Relaxed surfaces of B10Hf4Mg2CdNa2Ag (P3m1)

Miller indices refer to the conventional cell with roughly a = 3.1 Å, c = 30.7 Å. A slab's termination, or an adsorbate's site, needn't be the most stable one. Unless it was free, the lattice is the bulk crystal's, which may come from another functional.

A (0001) slab (1 Ag, 10 B, 1 Cd, 4 Hf, 2 Mg and 2 Na atoms), relaxed in r2SCAN with the first 16 atoms held:
20
Lattice="3.1327 0 0 -1.5664 2.713 0 0 0 42.4891" pbc="T T F"
Mg 0 0 12.346
B 1.566 0.904 14.062
B 0 1.809 14.073
Hf 0 0 15.808
B 1.566 0.904 17.54
B 0 1.809 17.543
Hf 0 0 19.276
B 1.566 0.904 21.023
B 0 1.809 21.025
Hf 0 0 22.772
B 1.566 0.904 24.503
B 0 1.809 24.507
Hf 0 0 26.24
B 1.566 0.904 27.979
B 0 1.809 27.986
Mg 0 0 29.695
Na 0 1.809 7.527
Ag 1.566 0.904 10.103
Cd 0 1.809 32.218
Na 1.566 0.904 35.007

A (0001) slab (2 Ag, 20 B, 2 Cd, 8 Hf, 4 Mg and 4 Na atoms), relaxed in r2SCAN with the first 34 atoms held:
40
Lattice="3.1327 0 0 0 5.426 0 0 0 45.7485" pbc="T T F"
Ag 1.566 0.904 13.349
Ag 0 3.617 13.349
Mg 0 0 15.606
Mg 1.566 2.713 15.606
B 1.566 0.904 17.321
B 0 1.809 17.332
B 0 3.617 17.321
B 1.566 4.522 17.332
Hf 0 0 19.067
Hf 1.566 2.713 19.067
B 1.566 0.904 20.8
B 0 1.809 20.803
B 0 3.617 20.8
B 1.566 4.522 20.803
Hf 0 0 22.535
Hf 1.566 2.713 22.535
B 1.566 0.904 24.282
B 0 1.809 24.285
B 0 3.617 24.282
B 1.566 4.522 24.285
Hf 0 0 26.031
Hf 1.566 2.713 26.031
B 1.566 0.904 27.763
B 0 1.809 27.766
B 0 3.617 27.763
B 1.566 4.522 27.766
Hf 0 0 29.5
Hf 1.566 2.713 29.5
B 1.566 0.904 31.239
B 0 1.809 31.246
B 0 3.617 31.239
B 1.566 4.522 31.246
Mg 0 0 32.954
Mg 1.566 2.713 32.954
Na 1.566 1.802 7.815
Na 1.566 4.517 10.286
Na 0 1.801 11.008
Cd 1.566 4.499 35.389
Cd 0 1.816 35.612
Na 0 4.883 38.05

A (01-15) slab (5 Ag, 50 B, 5 Cd, 20 Hf, 10 Mg and 10 Na atoms), relaxed in r2SCAN with the first 36 atoms held:
100
Lattice="3.1327 0 0 -1.5664 33.6077 0 0 0 27.4898" pbc="T T F"
Na 1.566 16.796 11.543
Mg 1.566 25.672 11.581
Ag 0 23.242 11.664
B 0 27.617 11.711
Cd 0 13.896 11.834
B 0 9.287 11.89
Na 1.566 20.508 11.882
Mg 1.566 11.222 12.025
B 1.566 1.828 12.216
Hf 0 3.793 12.337
B 1.566 5.745 12.464
B 1.566 27.972 12.543
Hf 0 29.934 12.666
B 1.566 31.887 12.793
B 0 6.107 13.293
Hf 1.566 8.062 13.419
B 0 10.024 13.542
B 0 32.249 13.622
Hf 0 0.594 13.748
B 1.566 2.56 13.87
Na 0 17.891 14.025
Ag 1.566 24.337 14.147
Mg 0 26.767 14.063
B 1.566 28.712 14.194
Cd 1.566 14.991 14.316
B 1.566 10.383 14.372
Na 0 21.603 14.364
Mg 0 12.317 14.507
B 0 2.923 14.698
Hf 1.566 4.888 14.82
B 0 6.84 14.947
B 0 29.067 15.025
Hf 1.566 31.03 15.148
B 0 32.982 15.275
B 1.566 7.202 15.775
Hf 0 9.157 15.902
B 1.566 3.735 7.76
Hf 0 27.83 7.769
B 1.566 29.6 7.92
B 0 3.934 8.216
Hf 1.566 6.011 8.454
Na 0 15.449 8.58
B 0 30.072 8.575
B 0 7.753 8.692
Na 0 19.736 8.725
Hf 1.566 32.018 8.791
B 1.566 0.245 8.989
Mg 0 24.7 8.96
B 1.566 26.62 9.215
B 1.566 8.199 9.396
Cd 1.566 12.721 9.405
Mg 0 10.077 9.465
Ag 1.566 22.394 9.497
B 0 0.678 9.68
Hf 1.566 2.628 9.826
B 0 4.647 9.951
B 0 26.94 10.03
Hf 1.566 28.858 10.223
B 0 30.817 10.293
B 1.566 5.021 10.773
Hf 0 6.966 10.971
B 1.566 8.927 11.071
B 1.566 31.172 11.12
Hf 0 33.1 11.304
B 0 1.444 11.391
B 1.566 11.088 16.032
B 1.566 33.364 16.107
Hf 1.566 1.703 16.196
B 0 3.645 16.374
Ag 0 25.289 16.387
Mg 1.566 27.857 16.488
B 0 29.799 16.676
B 0 11.445 16.834
Cd 0 16.101 16.759
Na 1.566 19.161 16.945
Mg 1.566 13.433 16.971
B 1.566 4.014 17.199
Hf 0 6.006 17.274
B 1.566 7.93 17.46
B 1.566 30.111 17.484
Na 1.566 22.856 17.602
Hf 0 32.175 17.662
B 0 0.514 17.827
B 0 8.307 18.283
Hf 1.566 10.284 18.331
B 1.566 0.983 18.497
B 0 12.192 18.567
Ag 1.566 26.169 18.618
Hf 0 2.803 18.706
B 1.566 4.759 18.921
Mg 0 28.53 19.069
B 1.566 12.576 19.161
B 1.566 30.688 19.236
Cd 1.566 16.901 19.302
B 0 5.22 19.574
B 0 30.776 19.642
Hf 1.566 7.001 19.718
Mg 0 14.231 19.796
Na 0 19.789 20.063
Na 0 24.471 20.527

A (10-15) slab (5 Ag, 50 B, 5 Cd, 20 Hf, 10 Mg and 10 Na atoms), relaxed in r2SCAN with the first 36 atoms held:
100
Lattice="3.1327 0 0 1.5664 33.6077 0 0 0 27.4861" pbc="T T F"
Mg 1.566 2.462 11.577
B 3.133 0.534 11.715
B 3.133 18.846 11.887
Mg 1.566 16.912 12.022
B 1.566 26.31 12.214
Hf 3.133 24.347 12.336
B 1.566 0.162 12.54
B 1.566 22.397 12.464
Hf 1.566 31.814 12.665
Ag 1.566 14.117 12.765
B 3.133 29.863 12.793
Na 3.133 7.671 12.887
B 3.133 22.029 13.29
Cd 3.133 4.405 13.423
Na 1.566 11.018 13.375
Hf 1.566 20.079 13.419
B 3.133 18.127 13.546
B 1.566 29.495 13.619
Hf 3.133 27.545 13.747
B 1.566 25.582 13.87
Mg 3.133 1.367 14.059
B 3.133 33.046 14.197
B 1.566 17.751 14.369
Mg 3.133 15.817 14.504
B 3.133 25.215 14.696
Hf 1.566 23.252 14.818
B 3.133 21.302 14.947
B 1.566 32.675 15.022
Hf 3.133 30.719 15.147
Ag 3.133 13.022 15.247
B 1.566 28.768 15.275
Na 1.566 6.576 15.369
B 1.566 20.934 15.773
Cd 1.566 3.31 15.905
Na 3.133 9.923 15.857
Hf 3.133 18.984 15.901
Na 3.133 9.578 7.1
Na 1.566 13.195 7.407
Hf 3.133 0.323 7.766
B 1.566 24.423 7.757
B 3.133 32.161 7.912
B 3.133 24.22 8.214
Cd 3.133 6.463 8.437
Hf 1.566 22.151 8.453
Ag 1.566 15.928 8.576
B 1.566 31.682 8.566
B 3.133 20.416 8.692
Hf 3.133 29.736 8.789
Mg 3.133 3.449 8.959
B 1.566 27.897 8.989
B 1.566 1.531 9.22
Mg 3.133 18.096 9.426
B 1.566 19.964 9.398
B 3.133 27.468 9.68
Hf 1.566 25.518 9.827
B 3.133 1.208 10.035
B 3.133 23.499 9.952
Na 1.566 8.79 10.076
Hf 3.133 32.892 10.218
B 1.566 30.935 10.29
Na 3.133 12.088 10.426
Ag 3.133 15.014 10.621
B 1.566 23.124 10.774
Cd 1.566 5.454 10.932
Hf 3.133 21.178 10.972
B 1.566 19.219 11.067
B 3.133 30.578 11.117
Hf 1.566 28.652 11.302
B 3.133 26.699 11.39
B 1.566 17.068 16.029
B 3.133 28.375 16.102
Hf 1.566 26.431 16.193
B 3.133 24.489 16.373
Mg 1.566 0.268 16.517
B 1.566 31.934 16.678
B 3.133 16.699 16.824
Mg 1.566 14.735 16.888
B 1.566 24.119 17.197
Hf 3.133 22.129 17.273
Ag 1.566 12.038 17.526
B 1.566 20.204 17.462
B 3.133 31.6 17.485
Hf 1.566 29.551 17.65
B 3.133 27.614 17.822
Cd 3.133 2.235 18.301
Hf 1.566 17.831 18.33
B 3.133 19.819 18.277
Na 3.133 5.388 18.404
B 1.566 27.15 18.498
B 3.133 15.926 18.567
Hf 3.133 25.329 18.704
B 1.566 23.372 18.92
Na 1.566 9.379 18.973
Mg 1.566 33.035 18.977
B 1.566 15.485 19.103
B 3.133 30.991 19.244
Mg 3.133 13.701 19.46
B 3.133 22.909 19.573
Hf 1.566 21.13 19.717
B 1.566 30.868 19.668

A (10-10) slab (4 Ag, 40 B, 4 Cd, 16 Hf, 8 Mg and 8 Na atoms), relaxed in r2SCAN with the first 34 atoms held:
80
Lattice="3.1327 0 0 0 30.7485 0 0 0 25.852" pbc="T T F"
B 0 0.005 11.117
B 0 3.487 11.117
B 0 6.967 11.117
Cd 0 11.198 11.117
Na 0 17.229 11.117
B 0 23.802 11.117
B 0 27.272 11.117
B 1.566 0.003 12.022
B 1.566 3.484 12.022
B 1.566 6.959 12.022
Na 1.566 13.969 12.022
Ag 1.566 19.818 12.022
B 1.566 23.791 12.022
B 1.566 27.269 12.022
Hf 0 1.752 12.926
Hf 0 5.221 12.926
Mg 0 8.675 12.926
Mg 0 22.075 12.926
Hf 0 25.537 12.926
Hf 0 29.005 12.926
B 1.566 0.005 13.83
B 1.566 3.487 13.83
B 1.566 6.967 13.83
Cd 1.566 11.198 13.83
Na 1.566 17.229 13.83
B 1.566 23.802 13.83
B 1.566 27.272 13.83
B 0 0.003 14.735
B 0 3.484 14.735
B 0 6.959 14.735
Na 0 13.969 14.735
Ag 0 19.818 14.735
B 0 23.791 14.735
B 0 27.269 14.735
Mg 0 8.373 7.354
Hf 0 1.744 7.58
Hf 0 25.563 7.567
Na 1.566 17.949 7.899
Cd 1.566 11.032 8.341
B 1.566 0.175 8.448
B 1.566 24.036 8.425
B 1.566 3.318 8.456
B 1.566 27.133 8.451
B 1.566 7.134 8.574
Na 0 13.96 8.67
B 0 0.03 9.258
B 0 3.456 9.26
B 0 7.006 9.278
B 0 23.881 9.261
B 0 27.268 9.25
Ag 0 19.826 9.722
Mg 1.566 22.156 10.028
Hf 1.566 29.018 10.145
Hf 1.566 5.225 10.15
Hf 1.566 1.744 10.286
Mg 1.566 8.715 10.286
Hf 1.566 25.537 10.281
Mg 1.566 22.031 15.51
Hf 1.566 5.219 15.572
Hf 1.566 29.012 15.566
Hf 1.566 1.739 15.705
Hf 1.566 25.523 15.705
Mg 1.566 8.605 15.819
Cd 0 11.187 16.475
B 0 3.487 16.602
B 0 6.877 16.586
B 0 23.757 16.593
B 0 27.296 16.593
B 0 30.728 16.594
Ag 1.566 19.829 17.125
Na 0 17.161 17.184
B 1.566 23.575 17.253
B 1.566 3.624 17.401
B 1.566 6.726 17.425
B 1.566 27.437 17.396
B 1.566 30.584 17.404
Na 1.566 13.522 17.984
Hf 0 5.198 18.282
Mg 0 22.059 18.275
Hf 0 29.012 18.271

A (01-15) slab (5 Ag, 50 B, 5 Cd, 20 Hf, 10 Mg and 10 Na atoms), relaxed in r2SCAN with the first 36 atoms held:
100
Lattice="3.1327 0 0 -1.5664 33.6077 0 0 0 28.1646" pbc="T T F"
Mg 1.566 6.842 11.824
B 0 31.055 12.014
Hf 1.566 33.02 12.136
B 1.566 1.365 12.263
B 1.566 23.592 12.342
Hf 0 25.554 12.464
B 1.566 27.507 12.591
B 0 1.727 13.092
Hf 1.566 3.681 13.218
B 0 5.644 13.341
B 0 27.869 13.42
Hf 1.566 29.822 13.547
B 0 31.788 13.668
Na 0 13.511 13.824
Ag 1.566 19.957 13.945
Mg 0 22.387 13.862
B 1.566 24.332 13.992
Cd 1.566 10.611 14.115
B 1.566 6.002 14.171
Na 0 17.223 14.163
Mg 0 7.937 14.306
B 1.566 32.15 14.497
Hf 1.566 0.508 14.618
B 0 2.46 14.745
B 0 24.687 14.824
Hf 1.566 26.649 14.947
B 0 28.602 15.074
B 1.566 2.822 15.574
Hf 0 4.776 15.7
B 1.566 6.739 15.823
B 1.566 28.964 15.902
Hf 0 30.917 16.029
B 1.566 32.883 16.15
Na 1.566 14.606 16.306
Mg 1.566 23.482 16.344
Ag 0 21.052 16.427
Hf 0 23.514 7.535
Na 0 10.836 7.664
B 1.566 25.271 7.71
Na 0 16.394 7.887
B 0 25.728 8.378
Mg 0 20.415 8.6
Hf 1.566 27.668 8.585
B 0 3.866 8.702
B 0 29.49 8.781
B 1.566 22.297 8.969
B 1.566 3.969 9.12
Mg 0 6.072 9.304
Cd 1.566 8.64 9.364
B 1.566 29.958 9.441
Ag 1.566 18.364 9.554
Hf 0 31.911 9.658
B 0 0.124 9.85
B 0 22.6 9.793
Hf 1.566 24.506 10.013
B 0 26.456 10.089
B 1.566 0.59 10.532
Hf 0 2.526 10.706
Na 1.566 12.24 10.668
B 1.566 4.571 10.873
B 1.566 26.811 10.914
Hf 0 28.736 11.096
Na 1.567 15.9 11.21
B 1.566 30.697 11.171
Mg 1.566 21.298 11.259
B 0 23.246 11.504
B 0 4.905 11.678
Cd 0 9.591 11.78
Ag 0 18.972 11.787
Cd 0 11.652 16.499
B 0 25.428 16.484
B 0 7.09 16.653
Mg 1.566 9.019 16.876
B 0 33.243 16.994
Hf 0 1.601 17.07
B 1.566 3.527 17.253
Na 1.566 18.469 17.251
B 1.566 25.747 17.294
Hf 0 27.798 17.464
B 1.566 29.74 17.631
B 0 3.886 18.079
Hf 1.566 5.839 18.149
B 0 30.205 18.313
B 0 7.76 18.352
Hf 1.566 32.029 18.508
Ag 1.566 21.889 18.612
B 1.566 0.378 18.73
Mg 0 24.219 18.92
Cd 1.566 12.582 19.012
B 1.566 26.351 19.049
B 1.566 8.075 19.18
B 0 0.846 19.385
Mg 0 10.002 19.454
Na 0 15.469 19.519
B 0 26.456 19.461
Hf 1.566 2.678 19.579
B 0 4.622 19.791
Na 0 19.876 20.231
B 1.566 5.09 20.454
Hf 0 6.853 20.614

A (01-14) slab (4 Ag, 40 B, 4 Cd, 16 Hf, 8 Mg and 8 Na atoms), relaxed in r2SCAN with the first 36 atoms held:
80
Lattice="3.1327 0 0 0 32.6073 0 0 0 25.8453" pbc="T T F"
B 1.566 1.508 10.912
Hf 1.566 28.596 10.942
Hf 0 3.458 11.183
B 0 8.97 11.155
B 0 30.533 11.217
Mg 1.566 10.889 11.437
Cd 0 13.57 11.45
Na 1.566 16.484 11.381
B 1.566 5.395 11.458
Na 1.566 20.159 12.001
Ag 0 22.902 11.992
Mg 1.566 25.331 12.094
B 1.566 30.831 12.071
Hf 0 0.161 12.346
B 0 5.693 12.312
B 0 27.26 12.372
B 1.566 2.112 12.617
Hf 1.566 7.632 12.587
B 0 9.579 12.858
B 1.566 27.551 13.229
B 0 2.411 13.47
Hf 0 29.499 13.5
Hf 1.566 4.361 13.741
B 1.566 9.873 13.713
B 1.566 31.436 13.775
Na 0 17.387 13.939
B 0 6.298 14.016
Mg 0 11.792 13.995
Cd 1.566 14.473 14.008
Na 0 21.062 14.56
Ag 1.566 23.805 14.551
B 0 31.734 14.629
Mg 0 26.234 14.652
Hf 1.566 1.064 14.904
B 1.566 6.596 14.87
B 1.566 28.163 14.93
B 1.566 0.458 7.771
B 0 8.119 8.093
B 0 0.622 8.243
Na 0 15.52 8.241
Hf 0 27.748 8.441
B 1.566 8.208 8.522
Hf 1.566 2.655 8.634
B 1.566 29.508 8.721
Mg 0 10.276 8.837
Na 0 19.579 8.837
B 0 4.414 8.981
Cd 1.566 12.778 8.981
Mg 0 24.538 9.402
B 0 29.891 9.449
B 1.566 4.798 9.695
Ag 1.566 22.211 9.765
B 1.566 26.437 9.797
Hf 1.566 31.813 9.753
B 0 1.218 10.039
Hf 0 6.691 10.016
B 1.566 8.704 10.321
B 0 26.692 10.639
Hf 0 8.52 15.103
B 0 3.003 15.207
B 1.566 10.432 15.434
B 0 28.421 15.767
B 1.566 3.316 16.047
Hf 1.566 30.448 16.086
Hf 0 5.302 16.266
B 0 10.686 16.278
B 0 32.358 16.413
Cd 0 15.226 16.575
B 1.566 7.182 16.662
Mg 1.566 12.599 16.672
Ag 0 24.5 16.785
B 1.566 0.159 17.123
Na 1.566 18.065 17.211
Mg 1.566 26.79 17.263
Hf 0 1.912 17.4
B 0 7.592 17.351
Hf 1.566 9.367 17.622
B 0 28.893 17.56
Na 1.566 22.022 17.697
B 1.566 28.969 17.981

A (10-15) slab (5 Ag, 50 B, 5 Cd, 20 Hf, 10 Mg and 10 Na atoms), relaxed in r2SCAN with the first 59 atoms held:
100
Lattice="3.1327 0 0 1.5664 33.6077 0 0 0 30.3374" pbc="T T F"
B 3.133 26.409 11.695
Cd 3.133 8.786 11.828
Na 1.566 15.398 11.78
Hf 1.566 24.459 11.824
B 3.133 0.267 12.024
B 3.133 22.507 11.951
Hf 3.133 31.925 12.152
B 1.566 29.963 12.275
Mg 3.133 5.747 12.464
B 1.566 3.819 12.602
B 1.566 22.132 12.774
Mg 3.133 20.197 12.909
B 3.133 29.595 13.101
Hf 1.566 27.632 13.223
B 3.133 3.447 13.427
B 3.133 25.682 13.351
Hf 1.566 1.491 13.552
Ag 3.133 17.402 13.652
B 1.566 33.148 13.68
Na 1.566 10.956 13.774
B 1.566 25.314 14.178
Cd 1.566 7.691 14.31
Na 3.133 14.303 14.262
Hf 3.133 23.364 14.306
B 1.566 21.412 14.433
B 3.133 32.78 14.506
Hf 1.566 30.83 14.634
B 3.133 28.868 14.757
Mg 1.566 4.652 14.947
B 3.133 2.724 15.084
B 3.133 21.037 15.256
Mg 1.566 19.102 15.391
B 1.566 28.5 15.583
Hf 3.133 26.537 15.705
B 1.566 24.587 15.834
B 1.566 2.352 15.909
Hf 3.133 0.396 16.034
Ag 1.566 16.307 16.135
B 3.133 32.053 16.162
Na 3.133 9.861 16.256
Na 1.566 13.208 16.744
B 3.133 24.219 16.66
Cd 3.133 6.595 16.792
Hf 1.566 22.269 16.788
B 3.133 20.317 16.915
B 1.566 31.685 16.988
Hf 3.133 29.735 17.117
B 1.566 27.773 17.239
Mg 3.133 3.557 17.429
B 1.566 1.629 17.567
B 1.566 19.941 17.738
Mg 3.133 18.007 17.873
B 3.133 27.405 18.065
Hf 1.566 25.442 18.188
B 3.133 23.492 18.316
B 3.133 1.257 18.391
Hf 3.133 32.909 18.517
Ag 3.133 15.212 18.617
B 1.566 30.958 18.644
Mg 3.133 7.637 7.195
B 1.566 6.01 7.819
Na 1.572 13.804 8.304
B 3.133 5.607 8.402
Hf 1.566 3.661 8.611
B 3.133 1.839 8.804
Na 3.134 17.406 9.044
Cd 1.567 9.762 9.061
B 1.566 1.36 9.453
Hf 1.566 33.019 9.675
B 3.133 31.177 9.855
Mg 1.566 6.825 10.025
B 3.133 4.831 10.118
B 1.566 30.694 10.513
Hf 3.133 28.72 10.755
B 1.566 4.497 10.932
Na 3.134 12.009 10.886
B 1.566 26.886 10.975
Hf 3.133 2.574 11.111
B 1.566 0.62 11.179
Ag 1.567 18.288 11.508
Cd 1.567 5.436 19.239
Na 1.566 8.519 19.247
Hf 3.133 21.197 19.227
B 1.566 23.143 19.161
B 1.566 19.287 19.413
B 3.133 30.481 19.367
Hf 1.566 28.646 19.585
Na 3.133 11.972 19.794
B 3.133 26.674 19.831
Mg 1.566 16.991 20.249
B 3.133 18.945 20.215
B 1.566 26.19 20.486
Hf 3.133 24.351 20.666
Ag 1.566 14.368 20.877
B 1.566 22.4 20.894
B 3.133 21.922 21.537
Hf 1.566 20.09 21.728
B 3.133 18.16 21.96
B 1.566 17.713 22.483
Mg 3.133 15.931 22.822

A (10-14) slab (4 Ag, 40 B, 4 Cd, 16 Hf, 8 Mg and 8 Na atoms), relaxed in r2SCAN with the first 47 atoms held:
80
Lattice="3.1327 0 0 0 32.6073 0 0 0 29.6931" pbc="T T F"
B 1.566 1.181 11.743
Hf 1.566 28.254 11.707
Cd 0 9.356 11.751
B 0 26.319 11.984
B 0 0.877 12.594
Mg 0 6.375 12.617
B 1.566 26.015 12.835
B 1.566 4.463 12.901
Ag 0 18.086 12.914
Hf 1.566 31.551 12.871
Hf 0 24.081 13.112
B 0 29.603 13.142
B 1.566 22.144 13.387
Na 1.566 11.668 13.526
B 0 4.155 13.751
Na 0 15.043 13.758
Hf 1.566 2.214 14.025
B 1.566 29.299 13.994
B 0 21.832 14.236
B 0 0.278 14.301
Cd 1.566 8.453 14.309
Hf 0 27.351 14.266
Mg 1.566 19.914 14.518
B 1.566 25.417 14.542
Mg 1.566 5.472 15.175
B 1.566 32.582 15.153
B 0 25.112 15.394
Hf 0 30.648 15.429
B 0 3.56 15.459
Ag 1.566 17.184 15.472
Hf 1.566 23.178 15.67
B 1.566 28.7 15.701
B 0 21.241 15.945
Na 0 10.765 16.084
B 1.566 3.252 16.31
Na 1.566 14.14 16.316
Hf 0 1.311 16.584
B 0 28.397 16.553
B 1.566 20.929 16.794
Hf 1.566 26.448 16.824
Cd 0 7.55 16.868
B 1.566 31.983 16.859
Mg 0 19.011 17.076
B 0 24.514 17.1
B 0 31.679 17.711
B 1.566 24.21 17.952
Hf 1.566 29.745 17.988
Mg 0 7.892 7.252
B 1.566 6.302 7.967
B 0 5.938 8.581
Hf 1.566 4.006 8.927
Cd 1.566 10.054 9.059
B 0 2.219 9.263
B 1.566 1.786 9.958
Mg 1.566 7.243 10.116
B 0 5.293 10.347
Na 0 12.714 10.32
Hf 0 32.454 10.319
B 1.566 30.642 10.633
Na 1.566 16.593 10.776
B 1.566 5.007 11.182
B 0 30.205 11.321
Hf 0 3.112 11.501
Ag 0 16.329 17.847
Hf 0 22.285 18.19
B 0 27.79 18.373
B 1.566 20.389 18.507
Na 1.566 9.272 19.053
B 1.566 27.352 19.062
B 0 20.103 19.333
Hf 0 25.542 19.38
Na 0 12.941 19.491
Mg 1.566 18.139 19.471
B 1.566 23.594 19.741
Ag 1.566 15.52 20.127
B 0 23.158 20.431
Hf 1.566 21.355 20.763
B 0 19.424 21.116
B 1.566 19 21.648
Mg 0 17.2 22.029

A (01-13) slab (4 Ag, 40 B, 4 Cd, 16 Hf, 8 Mg and 8 Na atoms), relaxed in r2SCAN with the first 31 atoms held:
80
Lattice="3.1327 0 0 -1.5664 31.8074 0 0 0 25.5249" pbc="T T F"
Na 0 15.356 10.937
B 0 0.931 11.014
B 1.566 4.525 10.998
B 1.566 25.544 11.047
Hf 0 6.435 11.428
Hf 0 27.463 11.474
B 1.566 1.16 11.888
B 1.566 8.355 11.855
Na 0 18.969 11.852
B 1.566 29.372 11.904
Ag 1.566 21.704 12.063
Hf 0 3.082 12.315
Mg 0 24.117 12.36
B 1.566 4.991 12.745
B 0 8.579 12.731
B 1.566 26.018 12.793
B 0 29.601 12.78
Mg 1.566 10.469 13.166
Hf 1.566 31.51 13.21
Cd 0 13.14 13.395
B 1.566 1.625 13.636
B 0 5.219 13.62
Na 1.566 16.05 13.56
B 0 26.238 13.67
Hf 1.566 7.129 14.05
Hf 1.566 28.158 14.097
B 0 1.854 14.511
B 0 9.049 14.478
Na 1.566 19.663 14.474
B 0 30.067 14.527
Ag 0 22.398 14.686
B 1.566 3.744 7.779
Na 1.566 14.421 7.797
Mg 1.566 9.03 7.945
B 1.566 24.704 7.901
Hf 1.566 30.184 8.049
Cd 0 11.617 8.118
B 0 3.862 8.276
B 0 24.848 8.338
B 1.566 0.106 8.471
Na 1.566 18.368 8.655
Hf 1.566 5.813 8.848
Hf 1.566 26.822 8.917
B 0 0.427 9.212
B 0 7.653 9.277
B 0 28.714 9.282
Hf 1.566 2.332 9.645
Mg 1.566 23.302 9.728
Ag 0 20.926 9.814
B 0 4.297 10.112
B 1.566 7.897 10.116
B 1.566 28.938 10.148
B 0 25.32 10.188
Mg 0 9.782 10.547
Hf 0 30.801 10.63
Cd 1.566 12.434 10.758
Hf 1.566 3.792 14.896
Mg 1.566 24.818 14.932
B 1.566 9.283 15.336
B 0 5.653 15.38
B 0 26.692 15.4
B 1.566 30.288 15.414
Mg 0 11.344 15.808
Hf 1.566 0.45 15.881
Cd 1.566 14.009 15.953
B 1.566 5.882 16.246
B 1.566 26.914 16.25
B 0 2.354 16.315
Hf 0 7.772 16.603
Hf 0 28.754 16.681
Na 0 16.764 16.83
Ag 1.566 23.09 16.999
B 1.566 2.679 17.055
B 1.566 9.762 17.172
B 1.566 30.717 17.252
Hf 0 4.408 17.475
Mg 0 25.435 17.53
B 0 9.904 17.603
Na 0 20.535 17.625
B 0 30.831 17.742

A (10-12) slab (4 Ag, 40 B, 4 Cd, 16 Hf, 8 Mg and 8 Na atoms), relaxed in r2SCAN with the first 47 atoms held:
80
Lattice="3.1327 0 0 0 31.2236 0 0 0 30.0936" pbc="T T F"
B 0 26.54 11.919
Na 0 16.338 11.955
B 1.566 2.334 12.239
Mg 0 7.6 12.25
Na 1.566 12.971 12.279
Hf 1.566 24.677 12.508
B 0 29.969 12.524
B 1.566 5.761 12.843
B 0 2.173 13.129
B 0 22.811 13.097
Hf 1.566 28.092 13.111
Ag 1.566 18.731 13.296
Cd 1.566 9.928 13.579
Hf 1.566 0.311 13.718
B 0 5.596 13.733
B 0 26.229 13.7
B 1.566 22.643 13.986
Hf 1.566 3.727 14.321
B 0 29.657 14.305
Na 1.566 15.867 14.627
Mg 0 20.796 14.578
B 1.566 26.068 14.59
B 0 1.862 14.91
Mg 1.566 7.129 14.922
Na 0 12.5 14.951
Hf 0 24.205 15.18
B 1.566 29.498 15.196
B 0 5.289 15.515
B 1.566 1.702 15.8
B 1.566 22.34 15.769
Hf 0 27.62 15.783
Ag 0 18.259 15.967
Cd 0 9.456 16.251
B 1.566 5.125 16.404
B 1.566 25.757 16.372
Hf 0 31.063 16.39
B 0 22.171 16.658
Hf 0 3.255 16.993
B 1.566 29.186 16.977
Na 0 15.395 17.299
Mg 1.566 20.325 17.25
B 0 25.597 17.262
B 1.566 1.391 17.582
Mg 0 6.657 17.593
Na 1.566 12.028 17.623
Hf 1.566 23.734 17.852
B 0 29.026 17.867
B 1.566 6.719 7.908
B 0 6.582 8.322
Hf 1.566 4.576 9.025
B 0 30.491 9.256
B 0 2.905 9.648
Mg 1.566 8.25 9.634
B 1.566 30.393 9.749
B 0 6.19 10.173
B 1.566 2.655 10.421
Hf 0 28.453 10.468
Hf 0 0.812 11.014
B 1.566 6.049 11.041
Cd 0 10.358 10.983
B 1.566 26.777 11.121
B 1.566 30.106 11.618
Hf 0 4.206 11.689
B 0 1.133 18.391
B 0 21.918 18.447
Hf 1.566 27.111 18.435
Ag 1.566 17.806 18.454
Cd 1.566 8.911 18.875
Hf 1.566 30.657 18.962
B 0 25.308 19.139
B 1.566 21.77 19.312
Mg 0 19.861 19.769
B 1.566 25.002 19.894
Hf 0 23.25 20.512
Na 1.566 14.741 20.63
Na 0 10.991 20.731
Ag 0 17.391 20.841
B 1.566 21.407 21.183
B 0 21.074 21.78
Mg 1.566 19.359 22.447

A (10-10) slab (4 Ag, 40 B, 4 Cd, 16 Hf, 8 Mg and 8 Na atoms), relaxed in r2SCAN with the first 46 atoms held:
80
Lattice="3.1327 0 0 0 30.7485 0 0 0 29.4694" pbc="T T F"
Hf 0 1.752 12.022
Hf 0 5.221 12.022
Mg 0 8.675 12.022
Mg 0 22.075 12.022
Hf 0 25.537 12.022
Hf 0 29.005 12.022
B 1.566 0.005 12.926
B 1.566 3.487 12.926
B 1.566 6.967 12.926
Cd 1.566 11.198 12.926
Na 1.566 17.229 12.926
B 1.566 23.802 12.926
B 1.566 27.272 12.926
B 0 0.003 13.83
B 0 3.484 13.83
B 0 6.959 13.83
Na 0 13.969 13.83
Ag 0 19.818 13.83
B 0 23.791 13.83
B 0 27.269 13.83
Hf 1.566 1.752 14.735
Hf 1.566 5.221 14.735
Mg 1.566 8.675 14.735
Mg 1.566 22.075 14.735
Hf 1.566 25.537 14.735
Hf 1.566 29.005 14.735
B 0 0.005 15.639
B 0 3.487 15.639
B 0 6.967 15.639
Cd 0 11.198 15.639
Na 0 17.229 15.639
B 0 23.802 15.639
B 0 27.272 15.639
B 1.566 0.003 16.543
B 1.566 3.484 16.543
B 1.566 6.959 16.543
Na 1.566 13.969 16.543
Ag 1.566 19.818 16.543
B 1.566 23.791 16.543
B 1.566 27.269 16.543
Hf 0 1.752 17.448
Hf 0 5.221 17.448
Mg 0 8.675 17.448
Mg 0 22.075 17.448
Hf 0 25.537 17.448
Hf 0 29.005 17.448
B 1.566 30.708 7.801
B 1.566 7.08 7.898
B 0 7.017 8.338
B 0 30.725 8.311
Hf 1.566 1.716 9.347
Mg 1.566 8.889 9.338
Hf 1.566 28.935 9.33
Hf 1.566 5.223 9.372
Na 0 17.921 9.698
B 0 3.48 10.2
B 0 6.97 10.234
B 0 30.726 10.196
Cd 0 11.229 10.295
B 0 27.344 10.259
Na 1.566 14.107 10.455
B 1.566 27.199 11.035
B 1.566 3.476 11.093
B 1.566 6.952 11.111
B 1.566 30.731 11.101
Ag 1.566 19.826 11.499
Cd 1.566 11.108 18.313
B 1.566 3.482 18.444
B 1.566 23.837 18.37
B 1.566 27.347 18.427
Ag 0 19.795 18.912
B 0 3.491 18.971
Na 1.566 17.121 19.048
B 0 27.19 19.212
B 0 23.811 19.251
Na 0 13.478 19.792
Mg 1.566 21.829 20.12
Hf 1.566 25.616 20.108
B 0 23.732 21.126
B 1.566 23.671 21.548
